Relaxed structures from a DFT study of AlH2 adsorbed on Al/Sc-terminated Al3Sc(111)

They can include metastable forms and reference structures, such as a clean host or a free molecule. Learned potentials proposed many of the starting structures, and made any amorphous part.

A slab (Al49H2Sc16), relaxed in rev-vdW-DF2 with the first 32 atoms held:
67
Lattice="11.5808 0 0 -5.7904 10.0292 0 0 0 25" pbc="T T F"
Sc 0 0 6
Al 2.895 0 6
Sc 5.79 0 6
Al 8.686 0 6
Al -1.448 2.507 6
Al 1.448 2.507 6
Al 4.343 2.507 6
Al 7.238 2.507 6
Sc -2.895 5.015 6
Al 0 5.015 6
Sc 2.895 5.015 6
Al 5.79 5.015 6
Al -4.343 7.522 6
Al -1.448 7.522 6
Al 1.448 7.522 6
Al 4.343 7.522 6
Al 1.448 0.836 8.364
Al 4.343 0.836 8.364
Al 7.238 0.836 8.364
Al 10.133 0.836 8.364
Sc 0 3.343 8.364
Al 2.895 3.343 8.364
Sc 5.79 3.343 8.364
Al 8.686 3.343 8.364
Al -1.448 5.85 8.364
Al 1.448 5.85 8.364
Al 4.343 5.85 8.364
Al 7.238 5.85 8.364
Sc -2.895 8.358 8.364
Al 0 8.358 8.364
Sc 2.895 8.358 8.364
Al 5.79 8.358 8.364
Sc 2.892 1.675 10.721
Sc 8.681 1.673 10.718
Sc -0.001 6.69 10.723
Sc 5.783 6.688 10.719
Al -0.003 1.705 10.767
Al 5.787 1.698 10.767
Al -1.428 4.168 10.763
Al 1.415 4.163 10.772
Al 4.36 4.169 10.761
Al 7.201 4.16 10.772
Al -2.908 6.711 10.761
Al 2.893 6.718 10.767
Al -4.335 9.179 10.759
Al -1.492 9.172 10.79
Al 1.46 9.188 10.763
Al 4.301 9.177 10.774
Sc 11.571 0.001 13.061
Sc 2.895 5.018 13.059
Sc 8.678 5.01 13.058
Sc -0.013 10.025 13.105
Al 2.838 0.062 13.209
Al 1.418 2.523 13.243
Al 7.222 2.53 13.243
Al 4.367 2.552 13.201
Al -0.009 4.976 13.233
Al 5.784 4.995 13.247
Al -1.418 7.442 13.224
Al -4.314 7.548 13.214
Al 1.5 7.533 13.201
Al 2.9 10.001 13.231
Al -1.438 2.521 13.252
Al 4.332 7.529 13.264
H 5.803 0.008 15.136
Al -1.445 9.214 15.264
H -2.014 8.887 16.707

A slab (Al49H2Sc16), relaxed in rev-vdW-DF2 with the first 32 atoms held:
67
Lattice="11.5808 0 0 -5.7904 10.0292 0 0 0 25" pbc="T T F"
Sc 0 0 6
Al 2.895 0 6
Sc 5.79 0 6
Al 8.686 0 6
Al -1.448 2.507 6
Al 1.448 2.507 6
Al 4.343 2.507 6
Al 7.238 2.507 6
Sc -2.895 5.015 6
Al 0 5.015 6
Sc 2.895 5.015 6
Al 5.79 5.015 6
Al -4.343 7.522 6
Al -1.448 7.522 6
Al 1.448 7.522 6
Al 4.343 7.522 6
Al 1.448 0.836 8.364
Al 4.343 0.836 8.364
Al 7.238 0.836 8.364
Al 10.133 0.836 8.364
Sc 0 3.343 8.364
Al 2.895 3.343 8.364
Sc 5.79 3.343 8.364
Al 8.686 3.343 8.364
Al -1.448 5.85 8.364
Al 1.448 5.85 8.364
Al 4.343 5.85 8.364
Al 7.238 5.85 8.364
Sc -2.895 8.358 8.364
Al 0 8.358 8.364
Sc 2.895 8.358 8.364
Al 5.79 8.358 8.364
Sc 2.894 1.679 10.723
Al 5.799 1.693 10.748
Sc 8.681 1.671 10.717
Sc -0.003 6.692 10.718
Sc 5.787 6.694 10.72
Al -0.014 1.695 10.751
Al -1.431 4.17 10.76
Al 1.412 4.163 10.786
Al 4.369 4.166 10.784
Al 7.208 4.166 10.768
Al -2.897 6.728 10.769
Al 2.892 6.707 10.767
Al -4.321 9.188 10.766
Al -1.478 9.184 10.768
Al 1.469 9.18 10.765
Al 4.311 9.178 10.772
Sc 5.791 0.005 13.06
Sc 11.576 0.005 13.059
Sc -2.899 5.022 13.055
Sc 2.894 5.016 13.109
Al 2.89 0.002 13.22
Al -1.44 2.53 13.225
Al 1.378 2.505 13.208
Al 4.413 2.512 13.196
Al 7.236 2.52 13.237
Al -0.035 5.011 13.224
Al 5.81 5.011 13.232
Al 1.467 7.562 13.221
Al 4.329 7.552 13.239
Al 2.887 10.011 13.246
Al -1.468 7.541 13.263
Al -4.324 7.551 13.258
H 2.893 5.057 15.141
Al 2.911 3.388 15.286
H 2.93 2.778 16.752

A slab (Al49H2Sc16), relaxed in rev-vdW-DF2 with the first 32 atoms held:
67
Lattice="11.5808 0 0 -5.7904 10.0292 0 0 0 25" pbc="T T F"
Sc 0 0 6
Al 2.895 0 6
Sc 5.79 0 6
Al 8.686 0 6
Al -1.448 2.507 6
Al 1.448 2.507 6
Al 4.343 2.507 6
Al 7.238 2.507 6
Sc -2.895 5.015 6
Al 0 5.015 6
Sc 2.895 5.015 6
Al 5.79 5.015 6
Al -4.343 7.522 6
Al -1.448 7.522 6
Al 1.448 7.522 6
Al 4.343 7.522 6
Al 1.448 0.836 8.364
Al 4.343 0.836 8.364
Al 7.238 0.836 8.364
Al 10.133 0.836 8.364
Sc 0 3.343 8.364
Al 2.895 3.343 8.364
Sc 5.79 3.343 8.364
Al 8.686 3.343 8.364
Al -1.448 5.85 8.364
Al 1.448 5.85 8.364
Al 4.343 5.85 8.364
Al 7.238 5.85 8.364
Sc -2.895 8.358 8.364
Al 0 8.358 8.364
Sc 2.895 8.358 8.364
Al 5.79 8.358 8.364
Al 0.024 1.669 10.741
Sc 2.905 1.663 10.708
Al 5.762 1.657 10.713
Sc 8.685 1.687 10.743
Al -1.437 4.199 10.746
Sc -0.005 6.694 10.704
Sc 5.783 6.696 10.701
Al 1.408 4.156 10.781
Al 4.368 4.163 10.772
Al 7.212 4.187 10.776
Al -2.906 6.693 10.805
Al 2.887 6.728 10.774
Al -4.329 9.182 10.794
Al -1.484 9.168 10.779
Al 1.445 9.183 10.752
Al 4.326 9.184 10.773
Al -1.159 2.617 13.038
Sc 2.89 5.019 13.047
Sc 11.553 0.011 13.127
Al 7.03 2.53 13.081
Sc 8.678 4.925 13.148
Al 2.849 9.861 13.144
Sc -0.009 10.023 13.083
Al 5.737 5.044 13.216
Al 1.534 2.502 13.272
Al 4.323 2.522 13.258
Al 0.023 5.053 13.269
Al -4.333 7.513 13.254
Al -1.478 7.514 13.256
Al 1.431 7.499 13.26
Al 4.335 7.499 13.262
Al -2.912 9.985 13.253
H 8.016 3.231 14.42
Al 8.896 1.677 14.957
H 8.829 1.797 16.546

A slab (Al49H2Sc16), relaxed in rev-vdW-DF2 with the first 32 atoms held:
67
Lattice="11.5808 0 0 -5.7904 10.0292 0 0 0 25" pbc="T T F"
Sc 0 0 6
Al 2.895 0 6
Sc 5.79 0 6
Al 8.686 0 6
Al -1.448 2.507 6
Al 1.448 2.507 6
Al 4.343 2.507 6
Al 7.238 2.507 6
Sc -2.895 5.015 6
Al 0 5.015 6
Sc 2.895 5.015 6
Al 5.79 5.015 6
Al -4.343 7.522 6
Al -1.448 7.522 6
Al 1.448 7.522 6
Al 4.343 7.522 6
Al 1.448 0.836 8.364
Al 4.343 0.836 8.364
Al 7.238 0.836 8.364
Al 10.133 0.836 8.364
Sc 0 3.343 8.364
Al 2.895 3.343 8.364
Sc 5.79 3.343 8.364
Al 8.686 3.343 8.364
Al -1.448 5.85 8.364
Al 1.448 5.85 8.364
Al 4.343 5.85 8.364
Al 7.238 5.85 8.364
Sc -2.895 8.358 8.364
Al 0 8.358 8.364
Sc 2.895 8.358 8.364
Al 5.79 8.358 8.364
Sc 2.903 1.668 10.718
Sc 8.664 1.66 10.715
Sc -0.002 6.687 10.723
Sc 5.801 6.693 10.697
Al 1.459 9.198 10.726
Al -0.004 1.708 10.774
Al 5.782 1.721 10.772
Al -1.441 4.159 10.758
Al 1.429 4.169 10.774
Al 4.356 4.192 10.772
Al 7.207 4.176 10.777
Al -2.899 6.718 10.782
Al 2.898 6.723 10.791
Al -4.322 9.18 10.768
Al -1.475 9.175 10.768
Al 4.328 9.175 10.773
Sc 5.801 0.001 13.046
Sc 0.015 0.036 13.098
Al 9.939 2.397 13.14
Sc -2.874 5 13.103
Sc 2.87 5.034 13.129
Al -0.023 5.086 13.115
Al 1.637 2.422 13.163
Al 4.413 2.536 13.238
Al 7.173 2.534 13.242
Al 5.788 5.016 13.249
Al -1.446 7.549 13.23
Al 4.394 7.546 13.226
Al 1.482 7.601 13.173
Al -2.869 9.959 13.235
Al 2.893 9.953 13.241
Al -4.316 7.536 13.253
H 1.477 6.107 14.139
Al -0.046 3.198 14.958
H -0.028 3.307 16.544
